Relaxed structures: PtSe2 on In2Se3-oct

In the stack, the two sheets are strained by up to about 3% to share a cell.

The stack (In14Pt9Se39), relaxed in r2SCAN+rVV10:
62
Lattice="10.8704 0 0 -5.4352 9.414 0 0 0 26.828" pbc="T T F"
Se 0 0.001 7.042
Se 6.989 1.344 7.039
Se 3.105 2.69 7.039
Se -0.777 4.033 7.041
Se 6.212 5.38 7.037
Se 2.329 6.724 7.04
Se -1.553 8.07 7.041
In 4.659 0.898 8.237
In 0.777 2.242 8.237
In 7.763 3.587 8.236
In 3.883 4.93 8.236
In 0 6.276 8.237
In -3.883 7.62 8.237
In 3.106 8.965 8.237
Se 4.66 0.899 10.756
Se 0.776 2.242 10.758
Se 7.763 3.586 10.756
Se 3.883 4.93 10.755
Se -0.001 6.275 10.756
Se -3.883 7.621 10.757
Se 3.107 8.965 10.757
In 2.324 0.456 12.418
In 9.319 1.79 12.42
In 5.435 3.14 12.422
In 1.551 4.477 12.417
In -2.335 5.825 12.415
In 4.664 7.174 12.42
In 0.781 8.52 12.412
Se 0.002 0.001 13.714
Se 6.998 1.344 13.705
Se 3.107 2.689 13.712
Se -0.787 4.034 13.702
Se 6.207 5.383 13.716
Se 2.33 6.713 13.691
Se -1.552 8.079 13.685
Se 2.118 1.208 17.134
Se 5.733 1.211 17.144
Se 9.368 1.218 17.132
Se 7.565 4.349 17.133
Se 0.326 4.358 17.148
Se 3.931 4.36 17.131
Se 5.745 7.495 17.131
Se -1.499 7.481 17.162
Se 2.115 7.506 17.157
Pt 0.308 0.169 18.497
Pt 3.929 0.167 18.509
Pt 7.555 0.178 18.507
Pt -1.497 3.308 18.498
Pt 2.128 3.305 18.5
Pt 5.744 3.309 18.494
Pt -3.317 6.441 18.502
Pt 0.313 6.445 18.518
Pt 3.934 6.449 18.499
Se 0.315 2.259 19.864
Se 3.939 2.261 19.864
Se 7.558 2.276 19.864
Se -1.506 5.394 19.868
Se 2.133 5.394 19.868
Se 5.74 5.396 19.862
Se -3.324 8.533 19.867
Se 0.31 8.544 19.872
Se 3.932 8.541 19.865
